Relaxed structures from a DFT study of C on N's site in Al7BN8 (Cm)

They can include metastable forms and reference structures, such as a clean host or a free molecule. Learned potentials proposed many of the starting structures, and made any amorphous part.

A periodic cell (Al42B6CN47, charge +1, atomic moments summing to 1.2 μB), relaxed in r2SCAN:
96
Lattice="9.7657 0 0.0055 4.8829 -9.1373 0.0027 -0.0177 0 -10.5579" pbc="T T T"
Al 5.007 -6.083 -10.546
N 12.897 -6.094 -10.528
Al 9.889 -3.056 -10.54
N 8.014 -3.045 -10.532
N 3.12 -0.001 -10.53
Al 4.995 0 -10.539
Al 12.232 -7.585 -9.667
Al 7.348 -1.556 -9.669
N 5.492 -7.646 -9.629
Al 7.384 -7.643 -9.642
N 10.365 -7.587 -9.64
Al 2.486 -4.604 -9.647
N 10.37 -4.595 -9.628
N 5.487 -4.544 -9.631
Al 7.369 -4.536 -9.645
Al 2.499 -1.496 -9.645
N 5.48 -1.55 -9.643
N 10.372 -1.491 -9.624
Al 9.867 -7.618 -7.855
Al 4.85 -7.497 -7.917
Al 4.946 -4.57 -7.858
Al 9.83 -4.568 -7.854
Al 9.731 -1.639 -7.91
Al 4.981 -1.518 -7.859
N 7.961 -7.726 -7.805
N 12.759 -7.487 -7.802
N 3.03 -4.698 -7.796
N 7.914 -4.444 -7.795
N 7.872 -1.658 -7.806
N 3.073 -1.411 -7.807
B 7.466 -9.124 -7.006
N 5.539 -6.099 -6.99
Al 7.39 -6.095 -6.979
N 10.588 -6.08 -7.001
B 12.2 -6.072 -6.979
N 5.7 -3.057 -7.004
B 7.317 -3.065 -6.985
Al 2.505 -3.043 -6.982
N 10.421 -3.04 -6.985
C 0.967 -0.005 -7.034
N 5.539 0 -6.99
Al 7.365 -0.003 -6.979
N 7.896 -9.136 -5.377
N 12.744 -6.091 -5.394
N 7.86 -3.047 -5.398
Al 4.873 -6.084 -5.269
N 8.012 -6.09 -5.253
Al 9.755 -3.055 -5.264
N 3.13 -3.046 -5.257
Al 4.904 0 -5.265
Al 9.887 -6.09 -5.246
Al 5.004 -3.049 -5.248
Al 0.051 -0.002 -5.151
N 7.986 -0.002 -5.248
N 5.5 -7.588 -4.36
Al 7.392 -7.58 -4.358
Al 12.244 -7.634 -4.353
N 5.494 -4.595 -4.354
Al 7.374 -4.604 -4.359
Al 2.491 -4.533 -4.362
Al 2.508 -1.556 -4.362
N 10.382 -1.551 -4.355
Al 7.36 -1.506 -4.355
N 10.375 -7.633 -4.346
N 10.377 -4.543 -4.35
N 5.491 -1.504 -4.349
Al 4.955 -7.622 -2.566
Al 9.84 -7.601 -2.567
Al 4.957 -4.554 -2.575
Al 9.839 -4.582 -2.572
Al 4.956 -1.536 -2.569
Al 9.839 -1.516 -2.562
N 12.807 -7.74 -2.519
N 7.922 -7.489 -2.514
N 7.923 -4.698 -2.518
N 3.041 -4.442 -2.521
N 3.039 -1.648 -2.518
N 7.926 -1.4 -2.521
N 5.713 -6.091 -1.738
B 7.345 -6.093 -1.72
N 10.432 -6.089 -1.708
Al 12.272 -6.088 -1.698
Al 7.388 -3.051 -1.701
B 2.461 -3.048 -1.723
N 5.549 -3.047 -1.71
N 10.595 -3.044 -1.733
N 0.663 0.001 -1.717
Al 2.505 -0.001 -1.7
N 5.711 0.001 -1.736
B 7.338 -0.002 -1.724
N 7.865 -6.091 -0.117
N 2.981 -3.049 -0.121
N 7.869 -0.002 -0.12
Al 9.764 -6.089 0.002
Al 4.88 -3.05 0
Al 9.763 0 -0.002

A periodic cell (Al42B6CN47, charge +3), relaxed in r2SCAN:
96
Lattice="9.7657 0 0.0055 4.8829 -9.1373 0.0027 -0.0177 0 -10.5579" pbc="T T T"
N 12.89 -6.09 -10.535
N 8.005 -3.041 -10.537
Al 2.484 -1.519 -9.752
Al 7.365 -7.612 -9.75
N 10.353 -7.585 -9.672
Al 12.202 -7.591 -9.725
N 5.47 -1.544 -9.676
Al 7.319 -1.539 -9.727
N 5.479 -7.638 -9.634
Al 2.469 -4.612 -9.646
N 10.353 -4.591 -9.614
N 5.469 -4.538 -9.618
Al 7.35 -4.52 -9.643
N 10.363 -1.491 -9.633
Al 4.723 -7.294 -8.041
Al 9.607 -1.836 -8.039
N 7.973 -7.733 -7.938
Al 9.917 -7.601 -7.894
Al 5.036 -1.529 -7.897
N 3.092 -1.398 -7.94
N 12.699 -7.493 -7.833
N 3.013 -4.687 -7.787
Al 9.817 -4.588 -7.846
Al 4.933 -4.54 -7.85
N 7.896 -4.446 -7.784
N 7.818 -1.636 -7.837
B 7.677 -9.135 -7.476
N 10.374 -9.133 -6.972
Al 12.237 -9.134 -6.979
N 5.524 -6.106 -6.991
Al 7.372 -6.11 -6.988
N 10.562 -6.078 -6.993
B 12.17 -6.032 -6.955
N 5.682 -3.051 -6.997
B 7.288 -3.104 -6.956
Al 2.492 -3.021 -6.992
N 10.409 -3.023 -6.988
C 6.935 -9.131 -6.146
N 12.727 -6.085 -5.416
N 7.845 -3.047 -5.419
N 12.942 -9.135 -5.283
Al 4.852 -6.077 -5.262
N 7.986 -6.118 -5.256
Al 9.735 -3.054 -5.258
N 3.104 -3.009 -5.259
Al 9.791 -9.133 -5.224
Al 9.868 -6.099 -5.236
Al 4.987 -3.03 -5.239
Al 5.034 -9.135 -5.091
N 7.804 -9.132 -5.094
Al 12.26 -7.637 -4.363
N 5.477 -4.584 -4.369
Al 7.358 -4.586 -4.373
Al 2.476 -4.542 -4.377
N 10.362 -4.546 -4.366
Al 7.377 -1.494 -4.365
N 10.376 -7.636 -4.346
N 5.463 -7.542 -4.297
N 10.344 -1.588 -4.292
N 5.493 -1.493 -4.349
Al 7.316 -7.453 -4.186
Al 2.431 -1.675 -4.19
Al 9.848 -7.592 -2.557
Al 4.945 -4.55 -2.586
Al 9.828 -4.579 -2.584
Al 4.963 -1.536 -2.56
N 12.777 -7.739 -2.522
Al 4.908 -7.611 -2.527
N 7.911 -4.692 -2.536
N 3.029 -4.44 -2.539
N 3.043 -1.677 -2.451
Al 9.79 -1.519 -2.523
N 7.893 -1.392 -2.522
N 7.929 -7.455 -2.448
N 5.532 -9.134 -1.709
Al 7.373 -9.134 -1.712
N 10.578 -9.133 -1.74
B 12.198 -9.136 -1.738
N 5.703 -6.079 -1.738
B 7.341 -6.061 -1.703
N 10.423 -6.074 -1.71
Al 12.257 -6.077 -1.709
B 2.457 -3.072 -1.704
N 5.538 -3.054 -1.713
Al 7.371 -3.056 -1.712
N 10.585 -3.05 -1.733
N 12.74 -9.135 -0.142
N 7.851 -6.051 -0.128
N 2.967 -3.081 -0.132
N 8 -9.134 0.003
Al 9.871 -9.133 -0.004
Al 14.622 -9.133 -0.002
Al 5.01 -6.054 -0.013
Al 9.75 -6.073 -0.01
Al 4.866 -3.056 -0.011
Al 9.891 -3.077 -0.008

A periodic cell (Al42B6CN47, atomic moments summing to 0.6 μB), relaxed in r2SCAN:
96
Lattice="9.7657 0 0.0055 4.8829 -9.1373 0.0027 -0.0177 0 -10.5579" pbc="T T T"
Al 5.01 -6.09 -10.517
N 12.901 -6.093 -10.529
N 8.017 -3.054 -10.538
Al 9.894 -3.059 -10.543
Al -0.005 -0.007 -10.54
N 3.125 -0.003 -10.532
Al 5.005 -0.003 -10.535
Al 7.375 -1.563 -9.655
Al 7.381 -7.652 -9.627
N 5.492 -7.646 -9.598
N 10.381 -7.591 -9.641
Al 12.256 -7.582 -9.646
Al 2.492 -4.601 -9.644
N 10.377 -4.603 -9.637
N 5.494 -4.538 -9.631
Al 7.375 -4.539 -9.641
N 5.502 -1.55 -9.648
Al 2.499 -1.498 -9.637
N 10.381 -1.518 -9.643
Al 9.87 -7.626 -7.856
Al 4.953 -4.557 -7.854
Al 9.837 -4.574 -7.859
Al 9.807 -1.593 -7.869
Al 4.99 -1.516 -7.864
N 7.966 -7.729 -7.803
Al 4.903 -7.537 -7.82
N 12.776 -7.47 -7.792
N 3.038 -4.692 -7.801
N 7.923 -4.449 -7.8
N 7.899 -1.675 -7.805
N 3.097 -1.415 -7.814
C 0.881 -0.022 -7.054
Al 7.386 -6.097 -6.981
N 10.591 -6.09 -7.003
B 12.21 -6.084 -6.99
N 5.545 -6.05 -6.977
N 10.432 -3.077 -6.992
Al 2.507 -3.037 -6.989
N 5.712 -3.044 -7.004
B 7.332 -3.049 -7
B 2.511 -0.007 -7.027
N 5.564 -0.002 -6.994
Al 7.402 -0.007 -6.983
N 7.893 -9.134 -5.389
N 12.749 -6.086 -5.391
N 7.869 -3.041 -5.396
Al 9.786 -9.133 -5.276
Al 4.884 -6.071 -5.264
N 8.014 -6.089 -5.252
Al 9.891 -6.084 -5.251
N 3.132 -3.041 -5.256
Al 5.01 -3.04 -5.252
Al 9.767 -3.039 -5.28
Al 4.964 -9.094 -5.228
N 12.873 -9.129 -5.236
Al 7.382 -7.582 -4.365
Al 12.252 -7.632 -4.353
Al 7.382 -4.596 -4.363
Al 2.497 -4.53 -4.366
N 10.382 -4.535 -4.354
Al 2.502 -1.543 -4.374
N 5.501 -1.496 -4.352
Al 7.376 -1.495 -4.358
N 10.381 -1.525 -4.367
N 5.497 -7.568 -4.334
N 10.378 -7.629 -4.35
N 5.502 -4.58 -4.344
Al 4.961 -7.62 -2.559
Al 9.843 -7.601 -2.572
Al 4.963 -4.554 -2.57
Al 9.844 -4.581 -2.578
Al 4.961 -1.532 -2.577
Al 9.848 -1.502 -2.574
N 12.81 -7.739 -2.51
N 7.926 -7.487 -2.515
N 7.928 -4.697 -2.517
N 3.046 -4.441 -2.521
N 3.042 -1.648 -2.523
N 7.932 -1.394 -2.516
N 5.551 -9.133 -1.701
Al 7.391 -9.136 -1.697
N 10.598 -9.135 -1.732
B 12.23 -9.135 -1.714
N 5.714 -6.089 -1.718
B 7.344 -6.094 -1.713
N 10.434 -6.089 -1.711
Al 12.274 -6.087 -1.695
B 2.463 -3.045 -1.725
N 5.553 -3.042 -1.713
Al 7.392 -3.047 -1.702
N 10.599 -3.044 -1.744
N 7.87 -6.097 -0.116
N 2.991 -3.049 -0.126
N 7.881 -0.001 -0.115
Al 9.77 -6.097 0.003
Al 4.89 -3.046 0.001

A periodic cell (Al42B6CN47, charge +2, atomic moments summing to 0.6 μB), relaxed in r2SCAN:
96
Lattice="9.7657 0 0.0055 4.8829 -9.1373 0.0027 -0.0177 0 -10.5579" pbc="T T T"
N 8 -3.068 -10.551
Al 5.011 -6.084 -10.541
N 12.902 -6.062 -10.532
Al 4.847 -3.043 -10.535
N 3.119 -0.007 -10.499
Al 4.994 -0.015 -10.516
Al 7.421 -1.474 -9.861
Al 12.252 -7.559 -9.679
Al 2.351 -1.455 -9.69
N 10.268 -1.526 -9.718
N 5.509 -7.657 -9.643
Al 7.396 -7.641 -9.618
N 10.38 -7.603 -9.628
Al 2.467 -4.58 -9.649
N 10.346 -4.61 -9.628
N 5.478 -4.545 -9.612
Al 7.349 -4.535 -9.635
N 5.523 -1.565 -9.644
Al 9.621 -1.65 -7.985
N 7.814 -1.302 -8.036
Al 4.934 -7.561 -7.92
Al 4.902 -4.607 -7.859
Al 9.825 -4.622 -7.854
Al 5.893 -1.591 -7.855
Al 9.889 -7.642 -7.849
N 12.815 -7.366 -7.809
N 3.004 -4.592 -7.797
N 7.994 -7.689 -7.748
N 7.898 -4.494 -7.73
N 2.294 -1.041 -7.624
C 1.07 -0.266 -7.174
Al 12.32 -8.953 -6.981
N 5.543 -6.125 -6.989
N 10.608 -6.102 -6.996
B 12.218 -6.045 -6.975
N 10.289 -3.077 -7.017
Al 2.351 -3.007 -6.95
N 5.581 -0.019 -6.972
B 7.538 -8.91 -6.852
Al 7.382 -6.136 -6.926
N 5.788 -3.194 -6.93
B 7.259 -3.516 -6.732
N 12.759 -6.069 -5.404
N 7.855 -3.13 -5.375
N 7.935 -9.075 -5.333
N 12.949 -9.133 -5.278
Al 4.882 -6.1 -5.267
Al 9.755 -3.083 -5.266
N 3.12 -3.007 -5.292
Al 4.936 -0.004 -5.254
N 8.025 -6.093 -5.215
Al 9.908 -6.102 -5.238
Al 4.983 -3.054 -5.221
Al 0.161 -0.025 -5.224
N 5.528 -7.602 -4.376
Al 12.286 -7.627 -4.361
N 10.396 -4.554 -4.355
Al 2.504 -4.522 -4.365
N 10.401 -1.573 -4.381
Al 2.52 -1.531 -4.352
N 5.515 -1.514 -4.356
Al 7.386 -1.5 -4.38
Al 7.41 -7.566 -4.299
N 10.416 -7.641 -4.345
Al 7.362 -4.654 -4.281
N 5.483 -4.605 -4.335
Al 4.969 -7.622 -2.588
Al 9.864 -7.603 -2.564
Al 4.951 -4.556 -2.553
Al 9.856 -4.593 -2.578
Al 4.974 -1.534 -2.567
Al 9.848 -1.52 -2.588
N 7.936 -1.416 -2.552
N 12.82 -7.718 -2.545
N 7.944 -7.481 -2.477
N 7.936 -4.716 -2.489
N 3.043 -4.416 -2.52
N 3.052 -1.643 -2.518
N 10.602 -3.051 -1.76
N 0.683 -0.001 -1.751
Al 7.403 -9.135 -1.69
N 10.594 -9.135 -1.729
B 12.23 -9.087 -1.75
N 5.72 -6.097 -1.732
B 7.353 -6.102 -1.692
N 10.444 -6.092 -1.703
Al 12.281 -6.074 -1.704
Al 7.38 -3.065 -1.72
B 2.451 -3.036 -1.741
N 5.541 -3.047 -1.695
N 12.766 -9.065 -0.229
Al 4.882 -9.121 -0.054
N 7.869 -6.095 -0.084
N 2.963 -3.015 -0.08
Al 9.767 -6.108 0.003
Al 9.884 -3.093 -0.027

A periodic cell (Al42B6CN47, charge -1), relaxed in r2SCAN:
96
Lattice="9.7657 0 0.0055 4.8829 -9.1373 0.0027 -0.0177 0 -10.5579" pbc="T T T"
Al 4.871 -3.033 -10.552
Al 5.002 -6.083 -10.525
Al 9.753 -6.099 -10.539
N 12.892 -6.099 -10.529
N 8.029 -3.068 -10.531
Al 9.901 -3.066 -10.531
Al 0.011 -0.003 -10.532
N 3.131 -0.022 -10.508
Al 5.015 -0.017 -10.522
Al 2.506 -1.578 -9.681
N 5.575 -1.55 -9.68
Al 7.363 -7.671 -9.6
N 5.49 -7.619 -9.636
N 10.362 -7.598 -9.623
Al 12.25 -7.59 -9.636
Al 2.505 -4.601 -9.637
N 10.388 -4.607 -9.626
N 5.479 -4.532 -9.626
Al 7.366 -4.537 -9.627
Al 7.425 -1.561 -9.644
N 10.383 -1.523 -9.645
N 3.235 -1.9 -8.073
Al 4.917 -7.584 -7.85
Al 4.999 -1.599 -7.908
Al 9.85 -7.651 -7.833
N 12.764 -7.514 -7.794
N 3.015 -4.815 -7.779
Al 4.926 -4.56 -7.847
Al 9.849 -4.577 -7.848
N 7.939 -4.444 -7.795
N 7.944 -1.677 -7.791
Al 9.893 -1.529 -7.828
N 7.932 -7.695 -7.729
C 5.721 -9.091 -6.977
N 5.533 -6.058 -6.988
N 10.576 -6.12 -6.998
B 12.218 -6.131 -7.014
Al 7.369 -6.034 -6.954
Al 2.516 -3.143 -7.016
N 5.765 -3.071 -6.996
B 7.359 -3.051 -6.991
N 10.438 -3.084 -6.979
N 5.536 -0.052 -7.009
Al 7.399 -0.037 -6.975
B 7.206 -8.754 -6.772
N 7.884 -9.061 -5.368
N 12.749 -6.111 -5.38
N 7.887 -3.045 -5.369
Al 4.881 -6.099 -5.268
N 3.138 -3.046 -5.268
Al 5.018 -3.044 -5.266
Al 9.782 -3.04 -5.268
Al 4.899 0 -5.285
Al 4.974 -9.135 -5.22
N 8.011 -6.076 -5.226
Al 9.892 -6.093 -5.247
N 7.978 -0.004 -5.221
N 5.502 -4.588 -4.351
Al 2.503 -4.546 -4.378
Al 2.489 -1.539 -4.395
N 5.492 -1.499 -4.352
N 5.487 -7.577 -4.304
N 10.377 -7.637 -4.342
Al 12.256 -7.645 -4.344
Al 7.365 -7.545 -4.303
Al 7.38 -4.585 -4.345
N 10.387 -4.55 -4.347
N 10.38 -1.55 -4.321
Al 7.375 -1.5 -4.346
Al 9.847 -7.608 -2.562
Al 4.961 -4.56 -2.577
Al 9.844 -4.585 -2.573
Al 4.955 -1.537 -2.576
Al 9.852 -1.518 -2.553
N 12.804 -7.747 -2.498
Al 4.954 -7.626 -2.542
N 7.931 -7.484 -2.48
N 7.928 -4.701 -2.501
N 3.046 -4.466 -2.545
N 3.044 -1.638 -2.544
N 7.93 -1.403 -2.501
N 5.714 -6.084 -1.717
B 7.343 -6.096 -1.687
N 10.431 -6.095 -1.701
Al 12.272 -6.094 -1.693
B 2.47 -3.08 -1.733
Al 7.391 -3.051 -1.687
N 10.596 -3.062 -1.737
N 5.552 -3.049 -1.719
N 0.674 -0.003 -1.698
Al 2.513 -0.01 -1.684
N 5.713 -0.002 -1.729
B 7.352 -0.004 -1.701
N 2.991 -3.087 -0.215
N 12.78 -9.133 -0.111
N 7.871 -6.102 -0.086

A periodic cell (Al42B6CN47, atomic moments summing to 0.6 μB), relaxed in r2SCAN:
96
Lattice="9.7657 0 0.0055 4.8829 -9.1373 0.0027 -0.0177 0 -10.5579" pbc="T T T"
Al 5.003 -6.086 -10.542
Al 9.751 -6.099 -10.542
N 12.892 -6.103 -10.529
N 8.015 -3.065 -10.529
Al 9.886 -3.07 -10.529
Al -0.003 -0.004 -10.548
N 3.125 -0.013 -10.51
Al 5.006 -0.015 -10.525
N 5.498 -7.626 -9.658
N 5.536 -1.558 -9.662
Al 2.478 -1.549 -9.694
Al 7.372 -7.66 -9.609
N 10.361 -7.6 -9.623
Al 12.245 -7.592 -9.644
Al 2.498 -4.611 -9.644
N 10.383 -4.607 -9.623
N 5.48 -4.543 -9.631
Al 7.364 -4.541 -9.632
Al 7.401 -1.563 -9.647
N 10.365 -1.517 -9.638
N 3.157 -1.765 -7.999
Al 4.919 -7.585 -7.9
Al 4.943 -4.583 -7.853
Al 5.001 -1.569 -7.885
Al 9.874 -7.637 -7.833
N 12.777 -7.505 -7.796
N 3.032 -4.777 -7.789
Al 9.839 -4.578 -7.85
N 7.928 -4.436 -7.794
N 7.922 -1.671 -7.792
Al 9.837 -1.562 -7.845
N 7.96 -7.688 -7.73
C 5.771 -9.112 -6.994
N 5.542 -6.096 -6.995
N 10.59 -6.106 -6.993
B 12.22 -6.113 -7
Al 7.38 -6.035 -6.952
Al 2.494 -3.136 -6.987
N 5.735 -3.077 -7
B 7.345 -3.055 -6.989
N 10.422 -3.08 -6.977
N 5.542 -0.039 -6.999
Al 7.395 -0.024 -6.975
B 7.29 -8.754 -6.774
N 7.907 -9.063 -5.364
N 12.755 -6.103 -5.385
N 7.874 -3.046 -5.38
Al 9.801 -9.132 -5.268
Al 4.883 -6.108 -5.275
Al 5.012 -3.052 -5.258
Al 9.772 -3.053 -5.259
N 3.133 -3.042 -5.26
N 8.016 -6.076 -5.229
Al 9.898 -6.093 -5.239
Al 0.096 -0.04 -5.207
N 7.991 -0.008 -5.231
N 5.5 -4.601 -4.358
Al 2.502 -4.542 -4.367
Al 2.498 -1.542 -4.377
N 5.492 -1.505 -4.352
N 5.499 -7.601 -4.337
N 10.39 -7.635 -4.339
Al 12.266 -7.643 -4.345
Al 7.38 -7.543 -4.304
Al 7.38 -4.588 -4.343
N 10.388 -4.551 -4.343
N 10.389 -1.57 -4.316
Al 7.373 -1.503 -4.345
Al 4.96 -7.635 -2.557
Al 9.855 -7.609 -2.56
Al 4.963 -4.563 -2.582
Al 9.848 -4.592 -2.568
Al 4.96 -1.54 -2.573
N 12.813 -7.75 -2.503
N 7.936 -7.484 -2.483
N 7.931 -4.702 -2.501
N 3.048 -4.457 -2.531
N 3.048 -1.642 -2.531
Al 9.852 -1.527 -2.549
N 7.932 -1.403 -2.505
N 5.717 -6.092 -1.734
B 7.347 -6.096 -1.697
N 10.435 -6.098 -1.697
Al 12.274 -6.097 -1.695
B 2.464 -3.075 -1.725
N 5.552 -3.054 -1.718
Al 7.391 -3.052 -1.691
N 10.598 -3.065 -1.724
N 0.674 -0.009 -1.705
Al 2.513 -0.005 -1.688
N 5.715 -0.007 -1.726
B 7.348 -0.008 -1.708
N 2.991 -3.08 -0.178
N 7.87 -6.1 -0.093
N 7.883 -0.002 -0.115
Al 4.89 -3.046 -0.002

A periodic cell (Al105B15CN119, charge -1), relaxed in r2SCAN:
240
Lattice="9.7746 -9.1373 5.2844 -9.7746 -9.1373 -5.2844 4.8652 -9.1373 -10.5552" pbc="T T T"
Al -4.893 -18.282 -15.827
N -1.678 -20.153 -13.346
Al 0.041 -22.859 -13.135
Al 0.067 -16.781 -13.127
Al -4.859 -16.711 -13.149
Al 0.065 -13.701 -13.136
N -1.849 -16.822 -13.023
N 0.866 -21.358 -12.286
N 0.631 -18.323 -12.302
N -4.249 -15.185 -12.281
N 0.811 -15.238 -12.29
Al -2.412 -15.166 -12.246
B -2.578 -17.891 -12.071
N 2.984 -21.325 -10.671
N -1.903 -18.199 -10.659
N 2.972 -15.235 -10.681
N -1.909 -12.178 -10.678
Al 0.116 -21.32 -10.555
Al -0.009 -18.273 -10.579
Al -4.904 -15.232 -10.563
Al -0.008 -12.185 -10.555
N 3.123 -24.363 -10.541
N 3.118 -18.28 -10.544
N -1.767 -15.209 -10.521
Al 0.112 -15.23 -10.533
N 3.126 -12.195 -10.539
N 5.48 -25.896 -9.651
Al 2.479 -22.876 -9.651
Al 2.481 -19.77 -9.653
Al 2.487 -16.788 -9.651
N 5.494 -10.658 -9.658
N 5.491 -22.815 -9.638
N 0.597 -19.771 -9.648
N 5.489 -19.823 -9.635
N 0.608 -16.779 -9.644
N -4.295 -16.709 -9.6
Al -2.416 -16.679 -9.6
N 5.484 -16.736 -9.637
N -4.279 -13.729 -9.642
Al -2.401 -13.721 -9.634
N 0.607 -13.685 -9.637
Al 2.489 -13.681 -9.645
N 5.495 -13.742 -9.639
N 0.616 -10.689 -9.639
Al 2.504 -10.701 -9.637
Al 4.937 -22.833 -7.863
Al 0.057 -19.809 -7.87
Al 4.945 -19.786 -7.859
Al 4.947 -16.775 -7.857
Al 0.072 -16.743 -7.862
Al 9.832 -16.749 -7.851
Al -4.818 -13.7 -7.864
Al 0.074 -13.72 -7.856
Al 4.952 -13.711 -7.86
Al -4.812 -10.676 -7.861
Al 0.083 -10.65 -7.859
N 3.021 -22.959 -7.809
N 7.923 -22.698 -7.796
N 7.919 -19.93 -7.795
Al 9.837 -19.815 -7.849
N 3.028 -19.673 -7.807
N 3.029 -16.886 -7.805
N 7.917 -16.671 -7.8
N -1.845 -16.619 -7.781
N 7.902 -13.957 -7.779
N -1.844 -13.831 -7.795
N 3.034 -13.596 -7.804
N -6.729 -10.786 -7.82
N 3.045 -10.803 -7.798
Al 5.005 -10.663 -7.844
N -1.839 -10.538 -7.801
N 2.999 -7.463 -7.809
N 0.647 -21.316 -7.001
Al 2.488 -21.318 -6.989
N 5.701 -21.309 -7.014
B 7.336 -21.31 -6.998
N 10.426 -21.327 -6.988
N 0.815 -18.279 -7.02
B 2.447 -18.277 -7.003
N 5.535 -18.283 -6.99
Al 7.376 -18.291 -6.974
N 10.589 -18.282 -7.009
N 5.693 -15.256 -7.015
B 7.338 -15.259 -7.012
N -4.063 -15.225 -7.003
B -2.432 -15.226 -6.984
N 0.659 -15.235 -6.993
Al 2.501 -15.236 -6.981
N 10.424 -15.237 -6.993
Al 7.39 -12.28 -7.017
B -7.311 -12.214 -7.021
N -4.222 -12.191 -7.006
Al -2.383 -12.184 -6.981
N 0.827 -12.187 -7.019
B 2.462 -12.179 -7.006
N 5.544 -12.22 -6.992
N -4.057 -9.138 -7.02
B -2.423 -9.137 -6.999
N 0.677 -9.139 -7.001
Al 2.531 -9.141 -6.982
C 5.712 -9.085 -6.988
N -6.789 -12.228 -5.502
N 2.976 -18.277 -5.404
N 12.749 -18.279 -5.393
N -1.902 -15.228 -5.392
N 7.858 -15.243 -5.388
N 2.983 -12.186 -5.396
N -1.879 -9.13 -5.411
N 2.969 -6.095 -5.409
N 3.13 -21.321 -5.265
Al 5.009 -21.32 -5.257
Al 0.13 -18.278 -5.26
Al 4.877 -18.277 -5.275
N 8.019 -18.281 -5.25
Al 9.899 -18.28 -5.251
Al -0.001 -15.232 -5.275
N 3.138 -15.237 -5.254
Al 5.018 -15.235 -5.258
Al 9.755 -15.231 -5.278
Al -4.891 -12.178 -5.285
N -1.727 -12.198 -5.264
Al 0.144 -12.193 -5.262
Al 4.887 -12.177 -5.283
N 8.013 -12.181 -5.268
Al -4.748 -9.153 -5.257
Al 0.018 -9.137 -5.286
Al 0.121 -6.094 -5.263
N -6.629 -9.157 -5.242
N 3.095 -9.136 -5.229
Al 4.972 -9.132 -5.23
N 0.613 -19.826 -4.362
Al 2.495 -19.832 -4.37
N 5.498 -19.773 -4.356
Al 7.379 -19.766 -4.358
Al -2.386 -16.787 -4.366
N 5.497 -16.783 -4.353
Al 7.381 -16.789 -4.36
N 0.615 -16.732 -4.357
Al 2.497 -16.725 -4.362
N 10.377 -16.727 -4.36
Al 12.257 -16.718 -4.368
N -4.276 -13.678 -4.357
Al -2.391 -13.671 -4.363
N 0.63 -13.738 -4.361
Al 2.51 -13.743 -4.366
N 5.496 -13.684 -4.355
Al 7.377 -13.672 -4.37
N 10.373 -13.73 -4.359
Al -7.258 -10.713 -4.414
N -4.192 -10.69 -4.414
Al -2.344 -10.693 -4.387
Al 7.359 -10.677 -4.398
N 0.612 -10.643 -4.359
Al 2.493 -10.636 -4.358
N -4.273 -7.598 -4.355
Al -2.387 -7.591 -4.371
N 0.606 -7.635 -4.354
Al 2.485 -7.641 -4.356
N 0.607 -4.545 -4.369
Al 2.49 -4.544 -4.384
N 5.486 -10.689 -4.332
Al -7.287 -7.672 -4.341
Al 0.081 -16.771 -2.576
Al 9.853 -16.768 -2.578
Al 4.963 -16.746 -2.574
Al 0.091 -13.701 -2.586
Al 4.965 -13.722 -2.577
Al 9.836 -13.692 -2.581
Al -4.77 -10.741 -2.645
Al 0.082 -10.68 -2.58
Al 4.959 -10.652 -2.565
Al 0.069 -7.611 -2.579
Al 4.948 -7.622 -2.553
Al 0.074 -4.589 -2.59
N 3.04 -4.469 -2.553
N -1.836 -16.884 -2.523
N 7.932 -16.88 -2.519
N 3.046 -16.635 -2.516
N 3.049 -13.837 -2.515
N -1.819 -13.596 -2.527
N 7.92 -13.58 -2.521
N -1.824 -10.796 -2.528
N 7.917 -10.78 -2.535
N 3.04 -10.541 -2.512
N 3.033 -7.746 -2.51
N -1.849 -7.501 -2.523
N -1.844 -4.702 -2.529
N 0.82 -3.062 -1.756
N 0.669 -18.281 -1.714
Al 2.511 -18.285 -1.691
Al -2.377 -15.233 -1.71
N 0.835 -15.232 -1.741
B 2.461 -15.24 -1.712
N 5.548 -15.234 -1.709
Al 7.39 -15.233 -1.704
N 10.579 -15.223 -1.735
B 12.211 -15.234 -1.726
B -2.411 -12.208 -1.715
N 0.672 -12.19 -1.716
Al 2.511 -12.19 -1.7
N 5.709 -12.188 -1.726
B 7.336 -12.184 -1.723
Al -2.389 -9.16 -1.718
N 0.826 -9.143 -1.736
B 2.456 -9.142 -1.715
N 5.545 -9.138 -1.701
Al 7.386 -9.14 -1.7
B -2.427 -6.099 -1.72
N 0.659 -6.098 -1.72
Al 2.501 -6.096 -1.704
Al -2.372 -3.051 -1.707
N 2.986 -15.244 -0.106
N 7.867 -12.183 -0.12
N 2.986 -9.146 -0.117
Al 0.137 -15.222 0.012
Al 4.883 -15.241 0.007
N 8.019 -15.232 0.025
Al 0.01 -12.184 0
N 3.144 -12.189 0.028
Al 5.021 -12.19 0.03
Al 9.765 -12.183 0.001
Al 0.132 -9.143 0.018
Al 4.885 -9.141 0.012
N 8.027 -9.14 0.026
Al 0.007 -6.097 -0.001
N 3.14 -6.105 0.02
Al 5.016 -6.091 0.033
Al 0.14 -3.059 0.012
Al 2.505 -13.681 0.914
N 5.504 -13.74 0.925
Al 7.384 -13.742 0.912
Al 2.505 -10.697 0.915
N 5.506 -10.64 0.927
Al 7.388 -10.631 0.917
Al 2.502 -7.592 0.915
N 5.508 -7.643 0.927
Al 2.516 -4.604 0.915
Al 9.857 -10.656 2.705
N 7.938 -10.541 2.759
B 7.355 -9.143 3.568
